Relaxed structures: Fm-3m Pt(111) on Ibam Ti6Ge5(110)

14 cells of Pt(111) on 2 of Ti6Ge5(110), with [2-1-1] along [1-1-1]; the film is strained by +4.0% and −0.8% in the plane and −1.9% along its normal. The learned potential PET-MAD placed the film on the substrate, for up to three pairs of terminations. DFT then relaxed up to 6 Å on each side of the interface, with the rest of the substrate held and the rest of the film rigid, and the same atoms of each slab alone.

The interface (Ge40Pt84Ti48), relaxed in r2SCAN+rVV10:
172
Lattice="-2.6009 9.3046 0 -10.4038 0 0 0 0 40.32" pbc="T T F"
Ge -7.782 6.113 6.903
Ge -2.58 6.113 6.903
Ge -7.806 3.595 7.297
Ge -2.604 3.595 7.297
Ge -10.405 0.842 8.11
Ge -5.204 0.842 8.11
Ge -10.409 5.819 8.268
Ge -5.207 5.819 8.268
Ti -10.407 3.33 8.44
Ti -5.205 3.33 8.44
Ti -11.74 7.958 8.63
Ti -9.063 7.952 8.628
Ti -6.538 7.958 8.63
Ti -3.861 7.952 8.628
Ti -7.803 1.675 9.034
Ti -2.601 1.675 9.034
Ti -7.807 5.157 9.369
Ti -2.605 5.157 9.369
Ti -10.404 0.837 10.69
Ti -5.203 0.837 10.69
Ge -10.404 8.806 10.729
Ge -5.202 8.806 10.729
Ge -9.121 3.381 10.785
Ge -6.485 3.381 10.785
Ge -3.92 3.381 10.785
Ge -1.284 3.381 10.785
Ge -7.803 7.194 10.882
Ge -2.601 7.194 10.882
Ti -10.405 5.904 10.983
Ti -5.203 5.904 10.983
Ti -7.803 1.556 12.187
Ti -2.601 1.556 12.187
Ti -7.803 5.147 12.617
Ti -2.601 5.147 12.617
Ti -11.704 8.07 13
Ti -9.103 8.07 13
Ti -6.502 8.07 13
Ti -3.901 8.07 13
Ti -10.404 3.457 13.087
Ti -5.202 3.457 13.087
Ge -10.404 0.978 13.191
Ge -5.202 0.978 13.191
Ge -10.404 5.905 13.737
Ge -5.202 5.905 13.737
Ge -7.803 3.043 14.162
Ge -2.601 3.043 14.162
Ge -7.803 0.325 14.581
Ge -2.601 0.325 14.581
Ge -7.803 6.766 15.006
Ge -2.601 6.766 15.006
Ge -10.404 2.391 15.474
Ge -5.204 2.391 15.472
Ti -7.82 9.201 15.663
Ti -2.596 9.203 15.687
Ti -9.107 4.614 15.786
Ti -6.497 4.622 15.762
Ti -3.901 4.615 15.791
Ti -1.306 4.612 15.781
Ti -10.414 7.545 16.131
Ti -5.21 7.532 16.105
Ti -7.813 1.803 16.555
Ti -2.586 1.777 16.568
Ti -7.826 6.737 17.697
Ti -2.61 6.718 17.727
Ge -10.432 5.562 17.925
Ge -5.215 5.595 17.928
Ge -6.499 9.23 17.939
Ti -10.401 2.495 17.984
Ti -5.204 2.544 17.976
Ge -2.598 3.821 18.024
Ge -7.752 3.865 17.987
Ge -3.93 9.184 17.983
Ge -11.677 9.253 18
Ge -9.154 9.259 17.965
Ti -2.586 1.553 19.762
Ti -7.701 1.812 19.81
Ti -10.434 7.587 19.813
Ti -5.351 7.608 19.805
Ti -9.124 4.607 20.054
Ti -3.885 4.746 20.113
Ti -6.51 4.77 20.124
Ti -5.24 0.069 20.189
Ti -11.67 4.557 20.152
Ge -7.992 6.879 20.238
Ti -2.584 9.195 20.245
Ge -2.527 6.777 20.292
Ge -10.334 2.327 20.427
Ge -5.019 2.57 20.426
Pt -8.768 1.227 22.134
Pt -3.069 2.735 22.066
Pt -9.87 5.97 22.091
Pt -4.217 7.346 22.087
Pt -9.173 8.506 22.144
Pt -6.252 9.285 22.055
Pt -7.903 3.864 22.175
Pt -11.834 7.937 22.241
Pt -1.112 0.821 22.264
Pt -6.095 1.795 22.346
Pt -6.857 6.553 22.274
Pt -10.725 3.48 22.45
Pt -5.121 4.517 22.368
Pt -2.349 5.321 22.382
Pt -5.383 0.354 24.512
Pt -2.675 1.106 24.51
Pt -8.709 7.046 24.47
Pt -5.917 7.753 24.5
Pt -3.181 8.434 24.492
Pt -10.768 9.05 24.486
Pt -10.258 1.764 24.576
Pt -7.511 2.391 24.569
Pt -4.71 3.01 24.561
Pt -1.964 3.759 24.582
Pt -9.475 4.448 24.58
Pt -6.733 5.054 24.574
Pt -3.996 5.764 24.565
Pt -11.526 6.412 24.561
Pt -2.731 6.845 26.744
Pt -10.311 7.489 26.746
Pt -7.53 8.142 26.745
Pt -4.753 8.837 26.748
Pt -9.759 0.173 26.752
Pt -6.982 0.821 26.754
Pt -4.213 1.496 26.773
Pt -1.44 2.185 26.766
Pt -9.049 2.841 26.783
Pt -6.268 3.494 26.777
Pt -3.5 4.179 26.773
Pt -11.098 4.842 26.775
Pt -8.303 5.509 26.774
Pt -5.524 6.178 26.781
Pt -0.956 0.611 28.959
Pt -8.573 1.276 28.959
Pt -5.786 1.941 28.959
Pt -2.999 2.605 28.959
Pt -10.616 3.27 28.959
Pt -7.83 3.934 28.959
Pt -5.043 4.599 28.959
Pt -2.256 5.264 28.959
Pt -9.873 5.928 28.959
Pt -7.086 6.593 28.959
Pt -4.3 7.258 28.959
Pt -11.917 7.922 28.959
Pt -9.13 8.587 28.959
Pt -6.343 9.251 28.959
Pt -5.331 0.383 31.16
Pt -2.544 1.048 31.16
Pt -10.161 1.712 31.16
Pt -7.375 2.377 31.16
Pt -4.588 3.041 31.16
Pt -1.801 3.706 31.16
Pt -9.418 4.371 31.16
Pt -6.631 5.035 31.16
Pt -3.845 5.7 31.16
Pt -11.462 6.364 31.16
Pt -8.675 7.029 31.16
Pt -5.888 7.694 31.16
Pt -3.102 8.358 31.16
Pt -10.719 9.023 31.16
Pt -9.709 0.156 33.403
Pt -6.922 0.821 33.403
Pt -4.136 1.486 33.403
Pt -1.349 2.15 33.403
Pt -8.966 2.815 33.403
Pt -6.179 3.479 33.403
Pt -3.393 4.144 33.403
Pt -11.01 4.809 33.403
Pt -8.223 5.473 33.403
Pt -5.436 6.138 33.403
Pt -2.649 6.803 33.403
Pt -10.267 7.467 33.403
Pt -7.48 8.132 33.403
Pt -4.693 8.796 33.403

The strained slab of Fm-3m Pt(111) alone (Pt84), relaxed in r2SCAN+rVV10:
84
Lattice="-2.6009 9.3046 0 -10.4038 0 0 0 0 25.6" pbc="T T F"
Pt -3.872 0 7.295
Pt -1.084 0.665 7.295
Pt -8.704 1.33 7.295
Pt -5.917 1.994 7.295
Pt -3.131 2.659 7.295
Pt -10.748 3.323 7.295
Pt -7.961 3.989 7.295
Pt -5.175 4.653 7.295
Pt -2.387 5.317 7.295
Pt -10.004 5.982 7.295
Pt -7.218 6.647 7.295
Pt -4.431 7.311 7.295
Pt -12.047 7.975 7.295
Pt -9.261 8.641 7.295
Pt -5.442 0.431 9.531
Pt -2.655 1.096 9.531
Pt -10.273 1.761 9.531
Pt -7.486 2.425 9.531
Pt -4.699 3.09 9.531
Pt -1.912 3.754 9.531
Pt -9.529 4.419 9.531
Pt -6.742 5.083 9.531
Pt -3.956 5.748 9.531
Pt -11.573 6.413 9.531
Pt -8.786 7.078 9.531
Pt -5.999 7.742 9.531
Pt -3.213 8.406 9.531
Pt -10.831 9.071 9.531
Pt -9.808 0.192 11.719
Pt -7.021 0.856 11.719
Pt -4.235 1.521 11.719
Pt -1.448 2.186 11.719
Pt -9.065 2.85 11.719
Pt -6.278 3.515 11.718
Pt -3.491 4.18 11.718
Pt -11.108 4.844 11.718
Pt -8.321 5.509 11.719
Pt -5.535 6.173 11.718
Pt -2.749 6.838 11.718
Pt -10.365 7.503 11.719
Pt -7.578 8.167 11.719
Pt -4.792 8.832 11.719
Pt -0.992 0.622 13.901
Pt -8.609 1.286 13.901
Pt -5.823 1.951 13.901
Pt -3.036 2.615 13.901
Pt -10.653 3.28 13.901
Pt -7.866 3.945 13.901
Pt -5.08 4.609 13.901
Pt -2.293 5.274 13.901
Pt -9.91 5.939 13.901
Pt -7.123 6.603 13.901
Pt -4.336 7.268 13.901
Pt -11.953 7.932 13.901
Pt -9.167 8.597 13.901
Pt -6.38 9.261 13.901
Pt -5.368 0.393 16.103
Pt -2.581 1.058 16.103
Pt -10.198 1.722 16.103
Pt -7.411 2.387 16.103
Pt -4.625 3.052 16.103
Pt -1.838 3.716 16.103
Pt -9.455 4.381 16.103
Pt -6.668 5.045 16.103
Pt -3.881 5.71 16.103
Pt -11.498 6.375 16.103
Pt -8.712 7.039 16.103
Pt -5.925 7.704 16.103
Pt -3.138 8.368 16.103
Pt -10.755 9.033 16.103
Pt -9.746 0.167 18.346
Pt -6.959 0.831 18.346
Pt -4.172 1.496 18.346
Pt -1.386 2.16 18.346
Pt -9.003 2.825 18.346
Pt -6.216 3.49 18.346
Pt -3.429 4.154 18.346
Pt -11.046 4.819 18.346
Pt -8.26 5.484 18.346
Pt -5.473 6.148 18.346
Pt -2.686 6.813 18.346
Pt -10.303 7.477 18.346
Pt -7.516 8.142 18.346
Pt -4.73 8.807 18.346

The interface (Ge40Pt84Ti48), relaxed in r2SCAN+rVV10:
172
Lattice="-2.6009 9.3046 0 -10.4038 0 0 0 0 40.32" pbc="T T F"
Ge -7.802 3.385 7.007
Ge -2.6 3.385 7.007
Ge -10.404 0.834 7.703
Ge -5.202 0.834 7.703
Ge -10.406 5.858 7.899
Ge -5.204 5.858 7.899
Ti -10.405 3.355 7.969
Ti -5.203 3.355 7.969
Ti -11.725 7.99 8.323
Ti -9.085 7.989 8.323
Ti -6.523 7.99 8.323
Ti -3.883 7.989 8.323
Ti -7.803 1.535 8.723
Ti -2.601 1.535 8.723
Ti -7.805 5.205 8.748
Ti -2.603 5.205 8.748
Ti -10.405 0.85 10.302
Ti -5.203 0.85 10.302
Ge -9.111 3.415 10.348
Ge -6.494 3.414 10.348
Ge -3.909 3.415 10.348
Ge -1.292 3.414 10.348
Ge -10.406 8.794 10.402
Ge -5.204 8.794 10.402
Ge -7.803 7.127 10.498
Ge -2.601 7.127 10.498
Ti -10.405 5.899 10.613
Ti -5.203 5.899 10.613
Ti -7.803 1.589 11.782
Ti -2.601 1.589 11.782
Ti -7.804 5.115 12.22
Ti -2.602 5.115 12.22
Ti -11.704 8.07 12.605
Ti -9.103 8.07 12.605
Ti -6.502 8.07 12.605
Ti -3.901 8.07 12.605
Ti -10.404 3.457 12.692
Ti -5.202 3.457 12.692
Ge -10.404 0.978 12.796
Ge -5.202 0.978 12.796
Ge -10.404 5.905 13.342
Ge -5.202 5.905 13.342
Ge -7.803 3.043 13.767
Ge -2.601 3.043 13.767
Ge -7.803 0.325 14.186
Ge -2.601 0.325 14.186
Ge -7.803 6.766 14.611
Ge -2.601 6.766 14.611
Ge -10.404 2.389 15.156
Ge -5.202 2.389 15.156
Ti -9.103 4.602 15.348
Ti -6.502 4.602 15.348
Ti -3.901 4.602 15.348
Ti -1.3 4.602 15.348
Ti -7.803 9.215 15.261
Ti -2.601 9.215 15.261
Ti -10.4 7.519 15.738
Ti -5.204 7.541 15.758
Ti -7.794 1.828 16.177
Ti -2.606 1.834 16.173
Ti -7.797 6.763 17.369
Ti -2.634 6.79 17.362
Ge -10.416 5.446 17.494
Ge -5.21 5.458 17.489
Ge -9.094 9.249 17.543
Ge -11.708 9.261 17.524
Ge -1.311 0.007 17.563
Ge -7.822 3.932 17.63
Ge -2.579 3.911 17.643
Ge -6.504 9.293 17.583
Ti -5.221 2.518 17.665
Ti -10.395 2.561 17.688
Ti -10.42 7.482 19.011
Ti -5.192 7.487 19.032
Ti -7.764 1.698 19.206
Ti -2.597 1.799 19.371
Ti -10.405 0.086 19.842
Ti -11.7 4.734 19.822
Ti -6.491 4.736 19.77
Ti -3.924 4.723 19.764
Ti -9.119 4.833 19.799
Ti -5.227 0.041 19.913
Ge -7.793 6.932 19.984
Ge -2.602 6.924 19.968
Ge -5.258 2.474 20.146
Ge -10.158 2.556 20.204
Ge -10.549 8.895 20.994
Ge -5.221 8.945 21.07
Pt -7.978 3.107 21.5
Pt -4.846 6.357 21.601
Pt -9.728 6.818 21.796
Pt -1.297 1.643 21.855
Pt -2.782 3.829 21.874
Pt -3.901 1.44 22.062
Pt -10.432 4.184 22.143
Pt -7.428 5.535 22.097
Pt -6.457 0.981 22.207
Pt -5.428 3.768 22.155
Pt -1.817 6.204 22.209
Pt -7.203 8.127 22.229
Pt -3.188 8.36 22.169
Pt -9.236 1.011 22.353
Pt -7.17 3.655 24.287
Pt -9.198 5.558 24.308
Pt -2.312 2.208 24.351
Pt -9.896 2.833 24.412
Pt -4.265 4.271 24.447
Pt -1.517 4.823 24.442
Pt -6.33 6.295 24.392
Pt -3.596 6.856 24.391
Pt -11.204 7.554 24.362
Pt -5.695 8.919 24.398
Pt -0.277 0.229 24.517
Pt -5.133 1.683 24.455
Pt -8.542 8.27 24.456
Pt -7.854 0.94 24.562
Pt -4.632 0.02 26.648
Pt -1.853 0.661 26.644
Pt -1.083 3.304 26.641
Pt -8.684 4.005 26.612
Pt -5.907 4.684 26.625
Pt -10.71 5.964 26.634
Pt -7.957 6.65 26.607
Pt -5.156 7.323 26.627
Pt -9.458 1.341 26.694
Pt -6.649 2.059 26.669
Pt -3.853 2.669 26.652
Pt -3.097 5.319 26.657
Pt -2.361 7.952 26.652
Pt -10.011 8.628 26.679
Pt -6.182 0.436 28.841
Pt -3.395 1.101 28.841
Pt -0.608 1.766 28.841
Pt -8.225 2.43 28.841
Pt -5.439 3.095 28.841
Pt -2.652 3.759 28.841
Pt -10.269 4.424 28.841
Pt -7.482 5.089 28.841
Pt -4.696 5.753 28.841
Pt -1.909 6.418 28.841
Pt -9.526 7.083 28.841
Pt -6.739 7.747 28.841
Pt -3.952 8.412 28.841
Pt -11.569 9.076 28.841
Pt -0.153 0.208 31.043
Pt -7.771 0.873 31.043
Pt -4.984 1.537 31.043
Pt -2.197 2.202 31.043
Pt -9.814 2.866 31.043
Pt -7.027 3.531 31.043
Pt -4.241 4.196 31.043
Pt -1.454 4.86 31.043
Pt -9.071 5.525 31.043
Pt -6.284 6.189 31.043
Pt -3.498 6.854 31.043
Pt -11.115 7.519 31.043
Pt -8.328 8.183 31.043
Pt -5.541 8.848 31.043
Pt -1.745 0.646 33.286
Pt -9.362 1.311 33.286
Pt -6.575 1.975 33.286
Pt -3.788 2.64 33.286
Pt -1.002 3.304 33.286
Pt -8.619 3.969 33.286
Pt -5.832 4.634 33.286
Pt -3.045 5.298 33.286
Pt -10.662 5.963 33.286
Pt -7.876 6.628 33.286
Pt -5.089 7.292 33.286
Pt -2.302 7.957 33.286
Pt -9.919 8.621 33.286
Pt -7.132 9.286 33.286

The interface (Ge40Pt84Ti48), relaxed in r2SCAN+rVV10:
172
Lattice="-2.6009 9.3046 0 -10.4038 0 0 0 0 40.32" pbc="T T F"
Ge -10.408 4.234 7.129
Ge -5.206 4.234 7.129
Ge -10.406 9.175 7.262
Ge -5.205 9.175 7.262
Ti -10.406 6.702 7.646
Ti -5.204 6.702 7.646
Ti -9.121 2.038 7.821
Ti -6.488 2.035 7.821
Ti -3.919 2.038 7.821
Ti -1.286 2.035 7.821
Ti -7.806 4.933 8.305
Ti -2.604 4.933 8.305
Ti -7.804 8.552 8.277
Ti -2.602 8.552 8.277
Ti -10.403 4.193 9.798
Ti -5.202 4.193 9.798
Ge -7.806 2.838 9.913
Ge -2.604 2.838 9.913
Ge -11.717 6.789 9.88
Ge -9.092 6.791 9.881
Ge -6.515 6.789 9.88
Ge -3.89 6.791 9.881
Ge -10.405 1.181 10.003
Ge -5.203 1.181 10.003
Ti -10.406 9.277 10.106
Ti -5.204 9.277 10.106
Ti -7.804 4.933 11.302
Ti -2.602 4.933 11.302
Ti -7.802 8.495 11.749
Ti -2.6 8.495 11.749
Ti -9.109 2.115 12.129
Ti -6.498 2.115 12.128
Ti -3.907 2.115 12.129
Ti -1.296 2.115 12.128
Ti -10.404 6.824 12.204
Ti -5.202 6.824 12.204
Ge -10.404 4.345 12.309
Ge -5.202 4.345 12.309
Ge -10.404 9.273 12.854
Ge -5.202 9.273 12.854
Ge -7.803 6.41 13.279
Ge -2.601 6.41 13.279
Ge -7.803 3.692 13.698
Ge -2.601 3.692 13.698
Ge -10.404 0.829 14.123
Ge -5.202 0.829 14.123
Ge -10.404 5.757 14.669
Ge -5.202 5.757 14.669
Ti -10.404 3.278 14.773
Ti -5.202 3.278 14.773
Ti -11.704 7.969 14.86
Ti -9.103 7.969 14.86
Ti -6.502 7.969 14.86
Ti -3.901 7.969 14.86
Ti -7.803 1.588 15.243
Ti -2.601 1.588 15.243
Ti -7.796 5.194 15.708
Ti -2.582 5.18 15.668
Ti -10.388 0.791 16.83
Ti -5.21 0.851 16.875
Ge -1.233 3.295 17.038
Ge -10.414 8.848 17.049
Ge -5.181 8.826 16.973
Ge -9.088 3.309 17.091
Ge -6.475 3.347 17.133
Ge -3.925 3.345 17.065
Ge -7.873 7.324 17.14
Ge -2.567 7.306 17.078
Ti -10.374 5.888 17.235
Ti -5.232 5.913 17.191
Ti -2.574 1.589 18.491
Ti -2.512 5.099 18.526
Ti -7.766 1.621 18.664
Ti -7.81 5.153 18.729
Ti -3.868 7.952 19.212
Ti -6.522 8.162 19.168
Ti -11.758 7.978 19.331
Ge -10.436 0.931 19.446
Ti -9.181 8.206 19.392
Ti -10.366 3.404 19.502
Ge -5.12 1.023 19.587
Ti -5.055 3.489 19.583
Ge -10.323 5.877 19.822
Ge -5.405 5.951 19.77
Ge -2.498 3.172 20.401
Ge -7.942 3.352 20.65
Pt -3.108 5.769 20.741
Ge -2.4 0.273 20.765
Ge -8.264 0.556 21.059
Pt -7.627 6.991 21.093
Pt -6.201 1.966 21.666
Pt -6.318 4.776 21.747
Pt -2.732 8.925 21.727
Pt -11.364 6.906 21.83
Pt -9.182 5.027 21.947
Pt -4.989 7.355 21.919
Pt -9.727 2.272 22.003
Pt -4.32 0.109 22.146
Pt -4.038 3.609 22.221
Pt -1.302 4.325 22.208
Pt -9.405 8.489 22.243
Pt -2.002 1.785 22.48
Pt -7.915 1.95 24.143
Pt -7.346 4.654 24.217
Pt -4.646 5.429 24.152
Pt -9.369 6.608 24.244
Pt -6.629 7.315 24.162
Pt -3.756 8.004 24.22
Pt -11.323 8.596 24.186
Pt -5.299 2.689 24.329
Pt -10.052 3.935 24.34
Pt -1.836 6.026 24.284
Pt -10.651 1.26 24.384
Pt -5.869 0.041 24.471
Pt -3.164 0.628 24.51
Pt -2.538 3.4 24.514
Pt -9.139 0.903 26.523
Pt -8.484 3.57 26.517
Pt -5.746 4.294 26.515
Pt -10.568 5.557 26.524
Pt -7.77 6.235 26.503
Pt -4.971 6.932 26.478
Pt -2.162 7.593 26.506
Pt -9.799 8.19 26.531
Pt -1.543 0.255 26.579
Pt -6.464 1.613 26.557
Pt -3.712 2.272 26.607
Pt -0.853 2.901 26.561
Pt -2.996 4.988 26.561
Pt -6.974 8.856 26.609
Pt -7.662 0.496 28.742
Pt -4.875 1.16 28.742
Pt -2.088 1.825 28.742
Pt -9.705 2.489 28.742
Pt -6.918 3.154 28.742
Pt -4.132 3.819 28.742
Pt -1.345 4.483 28.742
Pt -8.962 5.148 28.742
Pt -6.175 5.812 28.742
Pt -3.389 6.477 28.742
Pt -11.006 7.142 28.742
Pt -8.219 7.806 28.742
Pt -5.432 8.471 28.742
Pt -2.646 9.136 28.742
Pt -6.073 0.059 30.944
Pt -3.286 0.724 30.944
Pt -0.499 1.389 30.944
Pt -8.116 2.053 30.944
Pt -5.33 2.718 30.944
Pt -2.543 3.382 30.944
Pt -10.16 4.047 30.944
Pt -7.373 4.712 30.944
Pt -4.587 5.376 30.944
Pt -1.8 6.041 30.944
Pt -9.417 6.706 30.944
Pt -6.63 7.37 30.944
Pt -3.843 8.035 30.944
Pt -11.461 8.699 30.944
Pt -1.695 0.286 33.187
Pt -9.312 0.951 33.187
Pt -6.525 1.615 33.187
Pt -3.738 2.28 33.187
Pt -0.952 2.944 33.187
Pt -8.569 3.609 33.187
Pt -5.782 4.274 33.187
Pt -2.995 4.938 33.187
Pt -10.612 5.603 33.187
Pt -7.825 6.268 33.187
Pt -5.039 6.932 33.187
Pt -2.252 7.597 33.187
Pt -9.869 8.261 33.187
Pt -7.082 8.926 33.187
